Relaxed structures from a DFT study of NF3 adsorbed on hydroxylated monoclinic HfO2(-111), with 2.3 terminal OH and 2.3 bridging OH per nm²

They can include metastable forms and reference structures, such as a clean host or a free molecule. Learned potentials proposed many of the starting structures, and made any amorphous part.

A slab (F3H12Hf36NO78), relaxed in r2SCAN+rVV10 with the first 45 atoms held:
130
Lattice="11.8704 0 0 -4.9449 11.0328 0 0 0 28" pbc="T T F"
H 5.751 0.775 5.004
H 0.148 4.439 5
H 6.411 8.122 5.001
O 6.536 0.742 5.556
O 0.933 4.409 5.553
O 7.196 8.091 5.554
H 7.313 2.317 5.789
H 1.708 5.995 5.787
H -3.897 9.674 5.787
O 7.827 3.063 6.194
O 2.221 6.74 6.193
O -3.384 10.418 6.194
O 10.59 0.437 6.717
O 4.985 4.115 6.717
O -0.62 7.793 6.717
O 4.18 0.523 6.891
O -1.425 4.201 6.891
O 4.84 7.878 6.891
O 1.743 1.992 7.309
Hf 9.5 2.307 7.263
O 8.008 5.67 7.308
Hf 3.895 5.984 7.263
O 2.403 9.348 7.307
Hf -1.71 9.662 7.263
Hf 6.26 0.164 7.485
O 8.253 0.694 7.528
Hf 3.756 2.563 7.468
Hf 0.655 3.841 7.484
O 2.648 4.372 7.528
Hf -1.849 6.241 7.467
Hf 6.92 7.519 7.484
O -2.957 8.05 7.527
Hf 4.416 9.918 7.467
Hf 0.508 0.409 7.787
Hf 6.774 4.087 7.787
Hf 1.168 7.764 7.787
O 5.817 2.115 8.188
O 0.213 5.793 8.187
O 6.478 9.47 8.187
O -0.555 2.245 8.378
O 5.71 5.923 8.378
O 0.104 9.6 8.378
O 8.502 3.201 8.729
O 2.897 6.879 8.728
O -2.708 10.556 8.728
O 3.698 2.765 9.435
O -1.906 6.447 9.437
O 4.359 10.121 9.434
O 6.613 0.147 9.785
O 1.008 3.827 9.788
O 7.276 7.502 9.79
O 0.206 0.299 9.938
O 6.471 3.978 9.939
O 0.866 7.655 9.94
Hf 5.491 1.976 10.296
Hf -0.118 5.658 10.303
Hf 6.153 9.331 10.296
Hf -0.267 2.277 10.546
Hf 5.999 5.955 10.546
Hf 0.393 9.631 10.548
O 4.225 0.413 10.619
O -1.381 4.09 10.616
O 4.885 7.769 10.616
O 9.626 1.682 10.678
O 4.019 5.36 10.677
O -1.582 9.036 10.682
Hf 8.511 3.495 10.753
Hf 2.907 7.174 10.751
Hf -2.698 10.849 10.752
Hf 8.361 0.119 10.984
Hf 2.755 3.796 10.984
Hf -2.843 7.47 10.996
O 1.769 1.793 11.356
O 8.037 5.471 11.359
O 2.43 9.15 11.356
O 7.235 1.949 11.502
O 1.631 5.629 11.508
O -3.971 9.306 11.504
O 4.551 3.007 11.846
O 5.21 10.364 11.844
O -1.055 6.674 11.863
O -0.276 2.547 12.577
O 5.987 6.213 12.575
O 0.382 9.892 12.58
O 8.802 3.518 12.92
O 3.201 7.205 12.919
O -2.406 10.882 12.924
O 2.424 3.658 13.081
O -3.179 7.337 13.097
O 3.087 11.015 13.084
Hf 1.471 1.683 13.512
Hf 7.732 5.355 13.511
Hf 2.131 9.037 13.512
O 5.596 1.391 13.742
O 6.252 8.749 13.724
Hf 7.59 1.925 13.806
Hf 4.495 3.211 13.809
O -0.009 5.074 13.78
Hf 1.99 5.606 13.795
Hf -1.115 6.889 13.845
Hf -3.623 9.287 13.802
Hf 5.153 10.567 13.808
O 0.238 0.101 13.992
Hf -1.261 3.465 14.04
O 6.507 3.771 14.008
Hf 5.008 7.149 14.033
O 0.908 7.452 13.998
Hf -0.599 10.824 14.039
O 9.664 1.568 14.41
O 4.066 5.246 14.394
O -1.551 8.93 14.418
O 3.263 1.666 14.574
O -2.358 5.325 14.572
O 3.924 9.02 14.576
O 0.42 2.711 15.104
O 6.683 6.397 15.1
O 1.078 10.066 15.103
H 0.942 3.456 15.5
H 7.192 7.151 15.499
H 1.593 10.817 15.503
O 7.305 1.332 15.732
O 1.745 5.008 15.726
O 7.928 8.732 15.728
H 2.557 4.958 16.239
H 8.093 1.291 16.28
H -3.166 8.701 16.291
N -0.714 6.742 16.524
F -0.698 5.501 17.088
F 0.378 7.345 17.057
F -1.752 7.351 17.218

A slab (F3H12Hf36NO78), relaxed in r2SCAN+rVV10 with the first 45 atoms held:
130
Lattice="11.8704 0 0 -4.9449 11.0328 0 0 0 28" pbc="T T F"
H 5.751 0.775 5.004
H 0.148 4.439 5
H 6.411 8.122 5.001
O 6.536 0.742 5.556
O 0.933 4.409 5.553
O 7.196 8.091 5.554
H 7.313 2.317 5.789
H 1.708 5.995 5.787
H -3.897 9.674 5.787
O 7.827 3.063 6.194
O 2.221 6.74 6.193
O -3.384 10.418 6.194
O 10.59 0.437 6.717
O 4.985 4.115 6.717
O -0.62 7.793 6.717
O 4.18 0.523 6.891
O -1.425 4.201 6.891
O 4.84 7.878 6.891
O 1.743 1.992 7.309
Hf 9.5 2.307 7.263
O 8.008 5.67 7.308
Hf 3.895 5.984 7.263
O 2.403 9.348 7.307
Hf -1.71 9.662 7.263
Hf 6.26 0.164 7.485
O 8.253 0.694 7.528
Hf 3.756 2.563 7.468
Hf 0.655 3.841 7.484
O 2.648 4.372 7.528
Hf -1.849 6.241 7.467
Hf 6.92 7.519 7.484
O -2.957 8.05 7.527
Hf 4.416 9.918 7.467
Hf 0.508 0.409 7.787
Hf 6.774 4.087 7.787
Hf 1.168 7.764 7.787
O 5.817 2.115 8.188
O 0.213 5.793 8.187
O 6.478 9.47 8.187
O -0.555 2.245 8.378
O 5.71 5.923 8.378
O 0.104 9.6 8.378
O 8.502 3.201 8.729
O 2.897 6.879 8.728
O -2.708 10.556 8.728
O 3.698 2.768 9.435
O -1.907 6.447 9.436
O 4.361 10.121 9.435
O 6.613 0.147 9.785
O 1.007 3.827 9.789
O 7.277 7.503 9.79
O 0.206 0.298 9.94
O 6.47 3.977 9.939
O 0.865 7.655 9.94
Hf 5.49 1.977 10.296
Hf -0.119 5.658 10.303
Hf 6.154 9.331 10.297
Hf -0.267 2.277 10.546
Hf 5.999 5.955 10.546
Hf 0.393 9.632 10.545
O 4.223 0.414 10.615
O -1.382 4.09 10.619
O 4.886 7.769 10.616
O 9.626 1.68 10.677
O 4.021 5.359 10.677
O -1.583 9.037 10.683
Hf 8.51 3.493 10.752
Hf 2.907 7.173 10.751
Hf -2.699 10.85 10.752
Hf 8.362 0.118 10.985
Hf 2.754 3.797 10.986
Hf -2.844 7.47 10.996
O 1.77 1.795 11.356
O 8.034 5.47 11.359
O 2.432 9.149 11.354
O 7.234 1.948 11.502
O 1.632 5.629 11.505
O -3.972 9.305 11.509
O 4.549 3.006 11.848
O 5.212 10.361 11.849
O -1.058 6.676 11.859
O -0.279 2.535 12.578
O 5.984 6.216 12.577
O 0.389 9.905 12.573
O 8.799 3.513 12.917
O 3.203 7.204 12.921
O -2.41 10.888 12.921
O 2.423 3.661 13.086
O -3.18 7.334 13.097
O 3.088 11.015 13.083
Hf 1.47 1.684 13.512
Hf 7.731 5.353 13.51
Hf 2.133 9.039 13.507
O 5.596 1.395 13.744
Hf 7.59 1.925 13.804
Hf 4.493 3.213 13.811
O -0.01 5.07 13.756
Hf 1.983 5.61 13.798
Hf -1.118 6.886 13.841
O 6.257 8.749 13.75
Hf -3.618 9.285 13.807
Hf 5.155 10.567 13.812
O 0.243 0.097 14.01
Hf -1.263 3.466 14.037
O 6.505 3.771 14.007
Hf 5.008 7.146 14.039
O 0.902 7.457 13.978
Hf -0.6 10.827 14.031
O 9.664 1.567 14.411
O 4.057 5.245 14.406
O -1.543 8.938 14.394
O 3.263 1.668 14.575
O -2.357 5.316 14.564
O 3.922 9.02 14.576
O 0.42 2.718 15.104
O 6.682 6.389 15.101
O 1.076 10.065 15.102
H 0.93 3.467 15.504
H 7.201 7.137 15.5
H 1.591 10.818 15.498
O 7.306 1.328 15.732
O 1.708 5.064 15.745
O -3.89 8.682 15.733
H 8.099 1.284 16.272
H 2.519 4.998 16.257
F -0.813 6.754 16.314
H -3.097 8.63 16.274
N 0.249 7.529 16.941
F -0.476 8.577 17.435
F 0.464 6.783 18.054

A slab (F3H12Hf36NO78), relaxed in r2SCAN+rVV10 with the first 45 atoms held:
130
Lattice="11.8704 0 0 -4.9449 11.0328 0 0 0 28" pbc="T T F"
H 5.751 0.775 5.004
H 0.148 4.439 5
H 6.411 8.122 5.001
O 6.536 0.742 5.556
O 0.933 4.409 5.553
O 7.196 8.091 5.554
H 7.313 2.317 5.789
H 1.708 5.995 5.787
H -3.897 9.674 5.787
O 7.827 3.063 6.194
O 2.221 6.74 6.193
O -3.384 10.418 6.194
O 10.59 0.437 6.717
O 4.985 4.115 6.717
O -0.62 7.793 6.717
O 4.18 0.523 6.891
O -1.425 4.201 6.891
O 4.84 7.878 6.891
O 1.743 1.992 7.309
Hf 9.5 2.307 7.263
O 8.008 5.67 7.308
Hf 3.895 5.984 7.263
O 2.403 9.348 7.307
Hf -1.71 9.662 7.263
Hf 6.26 0.164 7.485
O 8.253 0.694 7.528
Hf 3.756 2.563 7.468
Hf 0.655 3.841 7.484
O 2.648 4.372 7.528
Hf -1.849 6.241 7.467
Hf 6.92 7.519 7.484
O -2.957 8.05 7.527
Hf 4.416 9.918 7.467
Hf 0.508 0.409 7.787
Hf 6.774 4.087 7.787
Hf 1.168 7.764 7.787
O 5.817 2.115 8.188
O 0.213 5.793 8.187
O 6.478 9.47 8.187
O -0.555 2.245 8.378
O 5.71 5.923 8.378
O 0.104 9.6 8.378
O 8.502 3.201 8.729
O 2.897 6.879 8.728
O -2.708 10.556 8.728
O 3.698 2.768 9.435
O -1.906 6.446 9.436
O 4.361 10.122 9.435
O 6.613 0.147 9.785
O 1.007 3.827 9.788
O 7.276 7.503 9.79
O 0.206 0.299 9.939
O 6.47 3.977 9.939
O 0.866 7.655 9.94
Hf 5.49 1.977 10.296
Hf -0.118 5.658 10.302
Hf 6.153 9.331 10.297
Hf -0.267 2.277 10.546
Hf 5.998 5.955 10.546
Hf 0.393 9.632 10.546
O 4.223 0.414 10.615
O -1.381 4.09 10.619
O 4.885 7.769 10.615
O 9.626 1.68 10.677
O 4.02 5.359 10.677
O -1.583 9.037 10.683
Hf 8.51 3.493 10.752
Hf 2.907 7.173 10.752
Hf -2.699 10.85 10.752
Hf 8.361 0.118 10.985
Hf 2.754 3.797 10.986
Hf -2.844 7.471 10.995
O 1.77 1.795 11.357
O 8.034 5.47 11.358
O 2.432 9.15 11.355
O 7.234 1.948 11.501
O 1.631 5.628 11.507
O -3.972 9.305 11.509
O 4.548 3.007 11.848
O 5.212 10.361 11.849
O -1.057 6.675 11.859
O -0.277 2.537 12.578
O 5.984 6.216 12.576
O 0.388 9.904 12.574
O 8.799 3.512 12.917
O 3.206 7.203 12.921
O -2.409 10.887 12.922
O 2.422 3.661 13.086
O -3.18 7.335 13.094
O 3.089 11.017 13.084
Hf 1.471 1.682 13.513
Hf 7.73 5.354 13.509
Hf 2.133 9.039 13.509
O 5.595 1.396 13.744
Hf 7.589 1.925 13.806
Hf 4.492 3.213 13.811
O -0.011 5.072 13.77
Hf 1.984 5.61 13.8
Hf -1.117 6.89 13.839
O 6.257 8.749 13.75
Hf -3.618 9.284 13.806
Hf 5.155 10.567 13.812
O 0.243 0.096 14.01
Hf -1.263 3.464 14.036
O 6.505 3.772 14.006
Hf 5.008 7.146 14.039
O 0.905 7.456 13.973
Hf -0.598 10.826 14.034
O 9.665 1.568 14.414
O 4.057 5.246 14.408
O -1.545 8.936 14.395
O 3.263 1.667 14.576
O -2.36 5.319 14.562
O 3.923 9.021 14.575
O 0.418 2.713 15.105
O 6.685 6.389 15.1
O 1.077 10.067 15.099
H 0.934 3.462 15.5
H 7.205 7.139 15.497
H 1.593 10.815 15.502
O 7.306 1.336 15.734
O 1.71 5.039 15.742
O -3.887 8.672 15.731
H 8.098 1.29 16.276
H 2.517 4.991 16.262
F -0.754 6.889 16.325
H -3.092 8.625 16.268
N -0.913 5.623 17.012
F -2.148 5.799 17.573
F -0.088 5.81 18.069

A slab (F3H12Hf36NO78), relaxed in r2SCAN+rVV10 with the first 45 atoms held:
130
Lattice="11.8704 0 0 -4.9449 11.0328 0 0 0 28" pbc="T T F"
H 5.751 0.775 5.004
H 0.148 4.439 5
H 6.411 8.122 5.001
O 6.536 0.742 5.556
O 0.933 4.409 5.553
O 7.196 8.091 5.554
H 7.313 2.317 5.789
H 1.708 5.995 5.787
H -3.897 9.674 5.787
O 7.827 3.063 6.194
O 2.221 6.74 6.193
O -3.384 10.418 6.194
O 10.59 0.437 6.717
O 4.985 4.115 6.717
O -0.62 7.793 6.717
O 4.18 0.523 6.891
O -1.425 4.201 6.891
O 4.84 7.878 6.891
O 1.743 1.992 7.309
Hf 9.5 2.307 7.263
O 8.008 5.67 7.308
Hf 3.895 5.984 7.263
O 2.403 9.348 7.307
Hf -1.71 9.662 7.263
Hf 6.26 0.164 7.485
O 8.253 0.694 7.528
Hf 3.756 2.563 7.468
Hf 0.655 3.841 7.484
O 2.648 4.372 7.528
Hf -1.849 6.241 7.467
Hf 6.92 7.519 7.484
O -2.957 8.05 7.527
Hf 4.416 9.918 7.467
Hf 0.508 0.409 7.787
Hf 6.774 4.087 7.787
Hf 1.168 7.764 7.787
O 5.817 2.115 8.188
O 0.213 5.793 8.187
O 6.478 9.47 8.187
O -0.555 2.245 8.378
O 5.71 5.923 8.378
O 0.104 9.6 8.378
O 8.502 3.201 8.729
O 2.897 6.879 8.728
O -2.708 10.556 8.728
O 3.689 2.77 9.441
O -1.912 6.429 9.428
O 4.346 10.081 9.427
O 6.615 0.117 9.79
O 1.027 3.827 9.816
O 7.249 7.487 9.787
O 0.224 0.322 9.939
O 6.47 3.99 9.943
O 0.874 7.641 9.936
Hf 5.482 1.973 10.304
Hf -0.112 5.651 10.295
Hf 6.151 9.326 10.288
Hf -0.261 2.292 10.544
Hf 0.391 9.611 10.539
O 4.229 0.394 10.608
O 9.625 1.697 10.643
O -1.381 4.098 10.615
Hf 5.99 5.951 10.625
O -1.591 9.033 10.636
Hf 8.501 3.508 10.738
O 4.022 5.346 10.672
O 4.89 7.762 10.7
Hf -2.694 10.851 10.747
Hf 2.924 7.141 10.75
Hf 8.37 0.137 10.944
Hf 2.809 3.772 11.047
Hf -2.859 7.484 10.956
O 1.793 1.814 11.414
O 8.014 5.487 11.369
O 2.459 9.083 11.397
O 7.243 1.966 11.467
O 1.643 5.63 11.528
O -3.983 9.302 11.464
O -1.074 6.704 11.818
O 5.237 10.42 11.796
O 4.556 2.94 11.856
O -0.289 2.533 12.577
O 0.368 9.822 12.559
O 5.893 6.114 12.693
O 8.804 3.511 12.898
O -2.415 10.789 12.874
O 8.027 0.025 12.999
O -3.192 7.358 13.057
O 2.61 3.746 13.233
O 3.237 7.069 13.153
Hf 1.455 1.66 13.518
Hf 7.679 5.339 13.497
Hf 2.127 9.019 13.509
O -0.082 5.07 13.604
O 5.612 1.266 13.667
O 6.263 8.842 13.679
Hf 5.154 10.671 13.745
Hf 7.608 1.905 13.776
Hf 1.796 5.632 13.789
Hf -1.196 6.895 13.781
Hf -3.614 9.291 13.803
Hf 4.561 2.933 13.933
O 0.257 0.129 13.996
Hf -1.299 3.471 14.026
O 6.508 3.704 13.985
O 0.818 7.466 13.956
Hf -0.621 10.702 14.039
Hf 5.072 7.392 14.23
O 9.659 1.603 14.405
O -1.567 8.883 14.434
O 3.926 9.208 14.448
O 3.226 1.441 14.521
O -2.349 5.324 14.559
O 6.849 6.45 15.031
O 0.424 2.752 15.073
O 1.091 10.022 15.078
O 4.345 5.165 15.162
H 0.933 3.471 15.516
H 1.604 10.792 15.47
H 7.318 7.099 15.597
O 7.314 1.215 15.656
O 1.667 5.11 15.692
O -3.917 8.837 15.742
F 4.711 2.933 15.986
F 4.657 7.426 16.129
N 4.884 4.894 16.183
H 8.039 1.201 16.286
H 2.256 5.179 16.449
H -3.187 8.88 16.364
F 3.904 4.996 17.285

A slab (F3H12Hf36NO78), relaxed in r2SCAN+rVV10 with the first 45 atoms held:
130
Lattice="11.8704 0 0 -4.9449 11.0328 0 0 0 28" pbc="T T F"
H 5.751 0.775 5.004
H 0.148 4.439 5
H 6.411 8.122 5.001
O 6.536 0.742 5.556
O 0.933 4.409 5.553
O 7.196 8.091 5.554
H 7.313 2.317 5.789
H 1.708 5.995 5.787
H -3.897 9.674 5.787
O 7.827 3.063 6.194
O 2.221 6.74 6.193
O -3.384 10.418 6.194
O 10.59 0.437 6.717
O 4.985 4.115 6.717
O -0.62 7.793 6.717
O 4.18 0.523 6.891
O -1.425 4.201 6.891
O 4.84 7.878 6.891
O 1.743 1.992 7.309
Hf 9.5 2.307 7.263
O 8.008 5.67 7.308
Hf 3.895 5.984 7.263
O 2.403 9.348 7.307
Hf -1.71 9.662 7.263
Hf 6.26 0.164 7.485
O 8.253 0.694 7.528
Hf 3.756 2.563 7.468
Hf 0.655 3.841 7.484
O 2.648 4.372 7.528
Hf -1.849 6.241 7.467
Hf 6.92 7.519 7.484
O -2.957 8.05 7.527
Hf 4.416 9.918 7.467
Hf 0.508 0.409 7.787
Hf 6.774 4.087 7.787
Hf 1.168 7.764 7.787
O 5.817 2.115 8.188
O 0.213 5.793 8.187
O 6.478 9.47 8.187
O -0.555 2.245 8.378
O 5.71 5.923 8.378
O 0.104 9.6 8.378
O 8.502 3.201 8.729
O 2.897 6.879 8.728
O -2.708 10.556 8.728
O 3.705 2.754 9.434
O -1.906 6.456 9.431
O 4.346 10.127 9.437
O 6.619 0.148 9.806
O 1.014 3.813 9.775
O 7.27 7.502 9.798
O 0.21 0.303 9.941
O 6.481 3.979 9.945
O 0.863 7.66 9.938
Hf 5.509 1.972 10.297
Hf -0.108 5.643 10.275
Hf 6.115 9.354 10.332
Hf -0.267 2.269 10.543
Hf 5.997 5.962 10.544
O 4.229 0.417 10.635
O -1.383 4.09 10.581
O 4.875 7.758 10.611
Hf 0.398 9.641 10.564
O 9.632 1.685 10.695
Hf 8.517 3.497 10.747
O 4.018 5.358 10.664
Hf 2.897 7.172 10.746
O -1.58 9.031 10.682
Hf -2.688 10.842 10.748
Hf 8.399 0.098 11.037
Hf 2.762 3.8 10.965
Hf -2.854 7.476 10.98
O 1.791 1.779 11.363
O 8.045 5.49 11.363
O 2.408 9.147 11.377
O 7.249 1.949 11.527
O 1.621 5.624 11.482
O -3.969 9.311 11.489
O 4.566 3.025 11.836
O -1.061 6.649 11.831
O 5.171 10.31 11.88
O -0.254 2.598 12.554
O 5.993 6.214 12.584
O 0.335 9.885 12.613
O 8.806 3.559 12.902
O 3.184 7.16 12.893
O -2.351 10.834 12.987
O 2.441 3.689 13.057
O -3.128 7.377 13.126
O 3.071 11.007 13.149
Hf 1.473 1.694 13.485
Hf 7.741 5.367 13.497
Hf 2.111 9.022 13.508
O 5.602 1.429 13.718
O 0.006 5.051 13.714
Hf -3.724 9.334 13.743
O 0.205 0.139 13.765
Hf 7.615 1.952 13.792
Hf 4.495 3.27 13.791
Hf 2.001 5.599 13.798
Hf -1.071 6.779 13.775
O 6.241 8.74 13.751
Hf -1.262 3.448 14.034
O 6.521 3.792 14.007
Hf 4.977 7.157 14.036
O 0.885 7.431 14.015
Hf 5.108 10.586 14.031
Hf -0.537 10.954 14.075
O 9.641 1.642 14.376
O 4.062 5.26 14.423
F -1.455 8.836 14.421
O 3.28 1.738 14.535
O -2.33 5.316 14.575
O 3.858 8.905 14.555
O 0.43 2.696 15.076
O 6.686 6.388 15.109
O 1.084 10.08 15.097
H 0.942 3.438 15.496
H 1.621 10.812 15.512
H 7.201 7.03 15.62
O 7.309 1.319 15.708
O 1.69 5 15.715
O -3.695 9.243 15.731
F 5.59 10.468 15.936
H 7.398 9.619 16.176
H 8.081 1.256 16.279
H 2.443 4.985 16.31
O -1.335 10.792 16.501
N -1.592 9.793 17.016
F -2.167 10.076 18.334
